Relaxed structures: Fm-3m BaF2(110) on Fm-3m SnTe(110)

1 cell of BaF2(110) on 1 of SnTe(110), with [1-10] along [1-10]; the film is strained by +3.0% and +3.0% in the plane and −2.6% along its normal. The learned potential PET-MAD placed the film on the substrate, for up to three pairs of terminations. DFT then relaxed up to 6 Å on each side of the interface, with the rest of the substrate held and the rest of the film rigid, and the same atoms of each slab alone.

The interface (9 Ba, 18 F, 10 Sn and 10 Te atoms), relaxed in r2SCAN+rVV10:
47
Lattice="4.4811 0 0 0 6.3372 0 0 0 53.76" pbc="T T F"
Te 2.237 6.263 6.983
Sn 2.24 3.332 7.079
Sn 0.003 6.334 9.016
Te 4.478 3.12 9.091
Te 2.24 0 11.468
Sn 2.24 3.169 11.468
Sn 0 0 13.709
Te 0 3.169 13.709
Te 2.24 0 15.949
Sn 2.24 3.169 15.949
Sn 0 0 18.19
Te 0 3.169 18.19
Te 2.24 0 20.43
Sn 2.24 3.169 20.43
Te 0.002 3.173 22.603
Sn 0.009 6.237 22.639
Sn 2.254 3.077 24.902
Te 2.243 6.294 25.031
Te 0.008 3.151 26.967
Sn 0.014 6.043 27.195
F 0.079 5.291 29.681
Ba 2.305 3.573 29.959
F 0.069 2.334 30.241
Ba 0.074 0.422 31.956
F 2.313 1.939 32.018
F 2.316 5.177 31.95
F 0.078 2.02 34.119
Ba 2.321 3.565 34.121
F 0.079 5.119 34.098
Ba 0.082 0.398 36.236
F 2.321 1.953 36.236
F 2.324 5.179 36.236
F 0.083 2.011 38.356
Ba 2.322 3.566 38.356
F 0.08 5.122 38.356
Ba 0.082 0.398 40.477
F 2.321 1.953 40.476
F 2.324 5.179 40.477
F 0.082 2.008 42.621
Ba 2.321 3.566 42.586
F 0.081 5.123 42.62
F 2.321 1.958 44.727
F 2.324 5.176 44.726
Ba 0.08 0.398 44.825
Ba 2.32 3.566 46.707
F 0.084 2.148 46.792
F 0.083 4.972 46.775

The strained slab of Fm-3m BaF2(110) alone (9 Ba and 18 F atoms), relaxed in r2SCAN+rVV10:
27
Lattice="4.4811 0 0 0 6.3372 0 0 0 30.24" pbc="T T F"
F 0.094 2.15 6.699
F 0.094 5.009 6.701
Ba 2.333 3.58 6.771
Ba 0.092 0.411 8.671
F 2.334 1.971 8.754
F 2.334 5.188 8.757
F 0.094 2.023 10.866
Ba 2.334 3.578 10.899
F 0.094 5.133 10.866
Ba 0.094 0.408 13.002
F 2.333 1.963 13.001
F 2.336 5.19 13.002
F 0.096 2.021 15.122
Ba 2.335 3.576 15.122
F 0.092 5.132 15.121
Ba 0.094 0.408 17.242
F 2.333 1.963 17.241
F 2.336 5.19 17.242
F 0.095 2.018 19.387
Ba 2.333 3.576 19.351
F 0.093 5.134 19.386
F 2.333 1.968 21.493
F 2.336 5.186 21.491
Ba 0.092 0.409 21.59
Ba 2.333 3.576 23.472
F 0.095 4.982 23.541
F 0.096 2.159 23.558
